Crystal record: Y2TeS (P63/mmc)

The starting structure is a guess, made by putting other elements into another crystal's structure, and relaxing or resizing it with learned potentials.

r2SCAN: meta-GGA DFT (our DFT code), gave the structure
HSE06: hybrid DFT (our DFT code), at the r2SCAN geometry
PBEsol: plane-wave DFT (our DFT code), relaxed for itself
PET-MAD-S 1.6: machine-learned potential, relaxed for itself

Computing times, on virtual CPUs of a shared AMD EPYC server
Method | k-points | One run
r2SCAN (our DFT code) | 11×11×3 | 36 s on 1 CPU
r2SCAN (VASP) | 11×11×3 | not given
PBEsol (our DFT code) | 11×11×3 | 27 s on 1 CPU
r2SCAN+SOC (our DFT code) | 11×11×3 | 70 s on 1 CPU
HSE06 (our DFT code) | 10×10×3 | 33 s on 8 CPUs
PET-MAD-S 1.6 | n/a | under 1 s on 1 CPU
One run is the wall time to compute the 8-atom cell from scratch, at fixed geometry with those k-points, plus any analysis of its bands, orbitals and charges, which differs between methods.

The formation energy's elemental references include the S8 molecule. HSE06 tends to make a metal's bands too wide and its moments too large, so a GGA is often nearer to measurement. The density of states is a broadened average over interpolated bands, and can be 20% or more from the value at the Fermi level itself.

Property | r2SCAN | HSE06 | PBEsol | PET-MAD-S 1.6
Formation energy (eV/atom) | −1.975 | n/a | −1.834 | −1.955
Volume per atom (Å³) | 24.91 | n/a | 23.90 | 24.96
Bulk modulus (GPa) | n/a | n/a | 84 | 71
Density of states at E_F (states/eV per atom) | 0.27 | 0.21 | 0.26 | n/a
Shear modulus (GPa) | n/a | n/a | 48 | 43
Debye temperature from elasticity (K) | n/a | n/a | 328 | 313
Highest phonon at Γ (cm⁻¹) | n/a | n/a | 323 | 303

It has no band gap in r2SCAN, and the states at the Fermi level are mainly Y d. It has none in HSE06 either.

At 0 K, PBEsol finds no imaginary vibration at the zone centre.

The crystal is hexagonal, P63/mmc (No. 194), with a = 4.056 Å, c = 13.985 Å. Its sites are S 2a (0, 0, 0); Y 4f (2/3, 1/3, 0.1025); Te 2c (1/3, 2/3, 1/4).